Relaxed structures: Fm-3m LaSb(100) on R-3 BaSnF6(10-10)

5 cells of LaSb(100) on 2 of BaSnF6(10-10), with [031] along [1-213]; the film is strained by +0.1% and +0.1% in the plane and +0.2% along its normal. The learned potential PET-MAD placed the film on the substrate, for up to three pairs of terminations. DFT then relaxed up to 6 Å on each side of the interface, with the rest of the substrate held and the rest of the film rigid, and the same atoms of each slab alone.

The interface (18 Ba, 108 F, 20 La, 20 Sb and 18 Sn atoms), relaxed in r2SCAN+rVV10:
184
Lattice="7.3183 7.32 0 -7.3183 7.32 0 0 0 46.08" pbc="T T F"
F -2.567 7.032 6.97
F 4.751 7.032 6.97
F 0.139 1.068 7.325
F 0.139 8.388 7.325
F 0.073 5.905 8.045
F 0.073 13.225 8.045
Sn -1.202 7.377 8.347
Sn 6.116 7.377 8.347
Ba -4.911 7.28 8.556
Ba 2.408 7.28 8.556
F -2.446 8.872 8.825
F 4.872 8.872 8.825
F -0.136 3.288 9.151
F -0.136 10.608 9.151
F 2.455 4.726 9.376
F 2.455 12.046 9.376
F -2.399 6.193 9.453
F 4.919 6.193 9.453
F -0.067 0.455 9.949
F -0.067 7.775 9.949
F -4.913 9.503 10.027
F 2.405 9.503 10.027
Sn 1.196 3.681 10.512
Sn 1.196 11.001 10.512
Ba -2.41 3.658 10.592
Ba -2.41 10.978 10.592
F 0.045 5.209 11
F 0.045 12.529 11
F -4.883 6.918 11.219
F 2.436 6.918 11.219
F -2.466 8.414 11.601
F 4.852 8.415 11.601
F 0.043 2.609 11.721
F 0.043 9.929 11.721
F 2.478 4.05 11.978
F 2.478 11.37 11.978
F -2.437 5.833 12.305
F 4.881 5.833 12.305
Ba -0.017 0.028 12.67
Sn -3.664 7.322 12.728
Ba -0.017 7.348 12.67
Sn 3.655 7.322 12.728
F -4.891 8.822 13.105
F 2.428 8.822 13.105
F -2.451 3.245 13.335
F -2.451 10.565 13.335
F 0.012 4.747 13.723
F 0.012 12.067 13.723
F -4.891 6.233 13.823
F 2.428 6.233 13.823
F -2.428 7.735 14.211
F 4.89 7.735 14.211
F 0.012 2.158 14.442
F 0.012 9.478 14.442
Sn -1.22 3.66 14.83
Ba 2.439 3.66 14.83
Sn -1.22 10.98 14.83
Ba 2.439 10.98 14.83
F -2.451 5.162 15.218
F 4.867 5.162 15.218
F -0.012 6.905 15.448
F -0.012 14.225 15.448
F -4.867 8.407 15.836
F 2.451 8.407 15.836
F -2.451 2.573 15.937
F -2.451 9.893 15.937
F 0.012 4.075 16.324
F 0.012 11.395 16.324
F -4.867 5.818 16.555
F 2.451 5.818 16.555
Sn -6.099 7.32 16.943
Ba -2.439 7.32 16.943
Sn 1.22 7.32 16.943
Ba 4.879 7.32 16.943
F -0.012 1.502 17.331
F -0.012 8.822 17.331
F 2.428 3.245 17.561
F 2.428 10.565 17.561
F -2.428 4.747 17.949
F -2.428 12.067 17.949
F -0.012 6.233 18.05
F -0.012 13.553 18.05
F -4.867 7.735 18.438
F 2.451 7.735 18.438
F -2.428 9.478 18.668
F 4.89 9.478 18.668
Sn -3.659 3.66 19.056
Ba 0 3.66 19.056
Sn 3.659 3.66 19.056
Ba 0 10.98 19.056
F -4.891 5.162 19.444
F 2.428 5.162 19.444
F -2.451 6.905 19.674
F 4.867 6.905 19.674
F 0.012 1.087 20.062
F 0.012 8.407 20.062
F 2.428 2.573 20.163
F 2.428 9.893 20.163
F -2.428 4.075 20.551
F -2.428 11.395 20.551
F 0.01 5.821 20.779
F -0.004 13.128 20.807
Ba 2.442 7.316 21.14
Sn 6.098 7.316 21.142
Sn -1.214 7.317 21.153
Ba -4.878 7.325 21.348
F 4.865 8.821 21.522
F -2.422 8.801 21.624
F 0.054 10.52 21.848
F 0.022 3.353 21.885
F 2.496 12.014 22.065
F 2.404 4.803 22.205
F -2.343 6.216 22.345
F 4.892 6.257 22.3
F -0.037 0.496 22.622
F 0.038 7.733 22.635
F 2.464 9.433 22.883
F -4.826 9.548 22.936
Ba -2.397 3.626 23.176
Ba -2.407 10.948 23.324
Sn 1.327 11.005 23.288
Sn 1.263 3.714 23.392
F -0.009 12.43 23.62
F 0.002 5.167 23.937
F 2.473 6.85 23.904
F -5.033 6.952 23.893
F 4.97 8.481 24.289
F 0.042 2.584 24.441
F 0.098 10.02 24.496
F -2.236 8.493 24.637
F 2.688 11.448 24.614
F 2.565 4.072 24.804
F 4.912 5.864 25.09
Ba 0.127 14.507 25.198
Sn 3.702 7.403 25.329
Ba 0.122 7.551 25.286
F 2.461 8.887 25.656
Sn -3.706 7.947 26.107
F 2.495 6.539 26.669
F -1.897 6.683 26.729
F -2.942 9.878 26.782
F 1.308 12.761 26.776
F 4.707 7.938 26.947
F 0.632 1.561 26.987
La 1.55 11.996 28.835
La 3.089 7.566 28.967
Sb 0.138 8.997 29.032
La -2.837 10.515 29.015
La 0.069 1.767 29.104
La -1.407 6.121 29.083
Sb -2.854 3.244 29.164
Sb 1.522 4.672 29.211
Sb 5.969 6.051 29.252
Sb -4.27 7.595 29.282
La 0.113 9.062 32.314
La -2.84 3.206 32.377
La 1.57 4.672 32.397
Sb -1.363 6.137 32.425
La 5.96 6.123 32.411
La -4.295 7.592 32.425
Sb 3.033 7.594 32.379
Sb -2.819 10.515 32.418
Sb 1.562 11.984 32.396
Sb 0.098 1.739 32.463
La 0.104 1.741 35.686
Sb -2.824 3.195 35.656
Sb 1.567 4.659 35.656
La -1.36 6.133 35.686
Sb 5.958 6.123 35.656
Sb -4.288 7.587 35.656
La 3.031 7.597 35.686
Sb 0.103 9.051 35.656
La -2.823 10.525 35.686
La 1.568 11.989 35.686
La -2.82 3.203 38.813
La 1.571 4.667 38.813
La 5.962 6.131 38.813
La -4.284 7.594 38.813
La 0.107 9.058 38.813
Sb 0.105 1.735 38.974
Sb -1.358 6.127 38.974
Sb 3.033 7.591 38.974
Sb -2.822 10.519 38.974
Sb 1.569 11.983 38.974

The strained slab of Fm-3m LaSb(100) alone (20 La and 20 Sb atoms), relaxed in r2SCAN+rVV10:
40
Lattice="7.3183 7.32 0 -7.3183 7.32 0 0 0 23.04" pbc="T T F"
Sb -2.786 3.12 6.59
Sb 1.605 4.584 6.59
Sb 5.996 6.048 6.59
Sb -4.249 7.512 6.59
Sb 0.142 8.976 6.59
La 0.142 1.656 6.719
La -1.322 6.048 6.719
La 3.069 7.512 6.72
La -2.786 10.44 6.72
La 1.605 11.904 6.719
Sb 0.142 1.654 9.904
La -2.785 3.118 9.866
La 1.606 4.582 9.866
Sb -1.321 6.046 9.904
La 5.997 6.046 9.866
La -4.248 7.51 9.866
Sb 3.07 7.51 9.904
La 0.143 8.974 9.866
Sb -2.785 10.438 9.904
Sb 1.606 11.902 9.904
Sb -2.783 3.108 13.134
Sb 1.608 4.572 13.134
Sb 5.999 6.036 13.134
Sb -4.246 7.5 13.134
Sb 0.145 8.964 13.134
La 0.145 1.654 13.165
La -1.318 6.046 13.165
La 3.073 7.51 13.165
La -2.782 10.438 13.165
La 1.609 11.902 13.165
La -2.779 3.115 16.291
La 1.612 4.579 16.291
La 6.003 6.043 16.291
La -4.242 7.507 16.291
La 0.148 8.971 16.291
Sb 0.147 1.648 16.452
Sb -1.317 6.04 16.452
Sb 3.074 7.504 16.452
Sb -2.78 10.432 16.452
Sb 1.611 11.896 16.452
